Relaxed structures: I4/mcm W5Si3(100) on Fd-3m C(100)

1 cell of W5Si3(100) on 8 of C(100), with [001] along [011]; the film is strained by +4.9% and +2.2% in the plane and −2.1% along its normal. The learned potential PET-MAD placed the film on the substrate, for up to three pairs of terminations. DFT then relaxed up to 6 Å on each side of the interface, with the rest of the substrate held and the rest of the film rigid, and the same atoms of each slab alone.

The interface (128 C, 16 H, 18 Si and 30 W atoms), relaxed in r2SCAN+rVV10:
192
Lattice="5.0329 0 0 0 10.0658 0 0 0 43.2" pbc="T T F"
H 2.271 1.26 6.792
H 4.787 1.26 6.792
H 2.271 3.776 6.792
H 4.787 3.776 6.792
H 2.271 6.293 6.792
H 4.787 6.293 6.792
H 2.271 8.809 6.792
H 4.787 8.809 6.792
H 1.155 1.256 7.557
H 3.671 1.256 7.557
H 1.155 3.772 7.557
H 3.671 3.772 7.557
H 1.155 6.288 7.557
H 3.671 6.288 7.557
H 1.155 8.805 7.557
H 3.671 8.805 7.557
C 0.148 1.259 7.809
C 2.665 1.259 7.809
C 0.148 3.776 7.809
C 2.665 3.776 7.809
C 0.148 6.292 7.809
C 2.665 6.292 7.809
C 0.148 8.808 7.809
C 2.665 8.808 7.809
C 2.511 0.001 8.644
C 5.028 0.001 8.644
C 2.511 2.517 8.644
C 5.028 2.517 8.644
C 2.511 5.034 8.644
C 5.028 5.034 8.644
C 2.511 7.55 8.644
C 5.028 7.55 8.644
C 1.256 0 9.543
C 3.773 0 9.543
C 1.256 2.517 9.543
C 3.773 2.517 9.543
C 1.256 5.033 9.543
C 3.773 5.033 9.543
C 1.256 7.55 9.543
C 3.773 7.55 9.543
C 1.259 1.258 10.427
C 3.775 1.258 10.427
C 1.259 3.775 10.427
C 3.775 3.775 10.427
C 1.259 6.291 10.427
C 3.775 6.291 10.427
C 1.259 8.807 10.427
C 3.775 8.807 10.427
C 0 1.258 11.314
C 2.516 1.258 11.314
C 0 3.774 11.314
C 2.516 3.774 11.314
C 0 6.291 11.314
C 2.516 6.291 11.314
C 0 8.807 11.314
C 2.516 8.807 11.314
C 0 0 12.2
C 2.517 0 12.2
C 0 2.517 12.2
C 2.517 2.517 12.2
C 0 5.033 12.2
C 2.517 5.033 12.2
C 0 7.549 12.2
C 2.517 7.549 12.2
C 1.258 0 13.09
C 3.775 0 13.09
C 1.258 2.517 13.09
C 3.775 2.517 13.09
C 1.258 5.033 13.09
C 3.775 5.033 13.09
C 1.258 7.549 13.09
C 3.775 7.549 13.09
C 1.258 1.258 13.98
C 3.775 1.258 13.98
C 1.258 3.775 13.98
C 3.775 3.775 13.98
C 1.258 6.291 13.98
C 3.775 6.291 13.98
C 1.258 8.808 13.98
C 3.775 8.808 13.98
C 0 1.258 14.87
C 2.517 1.258 14.87
C 0 3.775 14.87
C 2.517 3.775 14.87
C 0 6.291 14.87
C 2.517 6.291 14.87
C 0 8.808 14.87
C 2.517 8.808 14.87
C 0 0 15.759
C 2.517 0 15.759
C 0 2.517 15.759
C 2.517 2.517 15.759
C 0 5.033 15.759
C 2.517 5.033 15.759
C 0 7.549 15.759
C 2.517 7.549 15.759
C 1.258 0 16.649
C 3.775 0 16.649
C 1.258 2.517 16.649
C 3.775 2.517 16.649
C 1.258 5.033 16.649
C 3.775 5.033 16.649
C 1.258 7.549 16.649
C 3.775 7.549 16.649
C 1.273 3.765 17.531
C 3.765 3.763 17.533
C 1.271 6.29 17.528
C 3.765 6.292 17.524
C 1.266 8.819 17.532
C 3.76 8.819 17.531
C 1.268 1.259 17.565
C 3.767 1.258 17.567
C 0.002 1.255 18.426
C 0.005 3.758 18.363
C 0.001 6.289 18.354
C 5.027 8.817 18.36
C 2.517 1.261 18.53
C 2.52 3.759 18.484
C 2.52 6.288 18.459
C 2.512 8.82 18.482
C 0.001 5.002 19.178
C 5.031 7.575 19.176
C 0.008 2.547 19.266
C 5.028 10.026 19.263
C 2.527 5.021 19.375
C 2.506 7.557 19.372
C 2.52 2.524 19.477
C 2.515 10.06 19.471
C 1.184 5.024 20.149
C 3.848 7.556 20.148
C 3.876 5.012 20.173
C 1.156 7.565 20.168
C 1.184 2.546 20.311
C 3.866 2.539 20.303
C 1.167 10.036 20.3
C 3.852 10.03 20.307
C 0.774 6.308 20.855
C 4.259 6.273 20.854
C 0.696 1.256 20.952
C 4.336 1.254 20.952
C 0.828 3.836 21.098
C 4.234 3.828 21.108
C 0.801 8.746 21.108
C 4.208 8.741 21.098
W 1.441 5.501 22.601
W 3.595 7.079 22.602
Si 3.654 4.342 22.986
Si 1.381 8.236 22.986
W 1.315 3.447 24.198
W 3.721 9.134 24.198
Si 0.002 1.257 24.542
Si 2.518 1.258 24.472
W 0.002 6.289 24.706
W 2.518 6.288 24.943
W 3.786 3.473 25.413
W 1.25 9.108 25.413
Si 1.187 4.581 26.372
Si 3.85 7.997 26.369
W 3.755 0.549 26.819
W 1.28 1.964 26.82
W 3.801 5.474 27.351
W 1.235 7.106 27.35
Si 3.773 2.934 27.863
Si 1.267 9.645 27.864
W 1.26 4.049 28.76
W 3.777 8.534 28.753
W 0 1.254 29.44
W 2.52 1.259 29.438
Si 0.002 6.292 29.443
Si 2.518 6.291 29.442
W 3.773 4.045 30.121
W 1.266 8.537 30.127
Si 1.256 2.924 31.022
Si 3.777 9.653 31.024
W 1.26 5.464 31.532
W 3.778 7.117 31.532
W 1.263 0.547 32.089
W 3.772 1.967 32.085
Si 3.775 4.59 32.491
Si 1.265 7.989 32.495
W 1.26 3.496 33.474
W 3.777 9.096 33.472
W 0.005 6.286 34.052
W 2.519 6.282 34.055
Si 2.517 1.259 34.367
Si 5.032 1.261 34.364
W 3.78 3.585 34.756
W 1.258 9 34.759
Si 1.257 4.497 35.796
Si 3.779 8.104 35.787
W 3.775 5.655 36.374
W 1.257 6.95 36.383

The strained slab of I4/mcm W5Si3(100) alone (18 Si and 30 W atoms), relaxed in r2SCAN+rVV10:
48
Lattice="5.0329 0 0 0 10.0658 0 0 0 28" pbc="T T F"
W 1.265 5.542 7.121
W 3.782 7.02 7.123
Si 3.78 4.518 7.572
Si 1.266 8.045 7.572
W 1.263 3.538 8.721
W 3.78 9.028 8.72
Si 0.005 1.25 9.071
Si 2.522 1.25 9.07
W 0.004 6.282 9.355
W 2.521 6.282 9.355
W 3.78 3.509 9.978
W 1.264 9.057 9.977
Si 1.264 4.585 10.933
Si 3.78 7.978 10.93
W 3.779 0.548 11.396
W 1.263 1.95 11.397
W 3.78 5.478 11.907
W 1.263 7.087 11.906
Si 3.783 2.929 12.417
Si 1.263 9.636 12.418
W 1.263 4.042 13.32
W 3.78 8.527 13.313
W 0.004 1.247 14
W 2.523 1.252 13.998
Si 0.006 6.285 14.003
Si 2.522 6.284 14.002
W 3.776 4.037 14.681
W 1.27 8.53 14.686
Si 1.259 2.917 15.582
Si 3.78 9.646 15.583
W 1.263 5.457 16.092
W 3.781 7.109 16.092
W 1.266 0.539 16.648
W 3.775 1.96 16.645
Si 3.778 4.583 17.051
Si 1.268 7.982 17.054
W 1.263 3.489 18.034
W 3.78 9.089 18.032
W 0.008 6.278 18.611
W 2.522 6.275 18.615
Si 0.002 1.254 18.924
Si 2.52 1.252 18.927
W 3.784 3.578 19.315
W 1.262 8.993 19.319
Si 3.782 8.097 20.347
Si 1.26 4.49 20.355
W 3.778 5.648 20.934
W 1.26 6.942 20.942
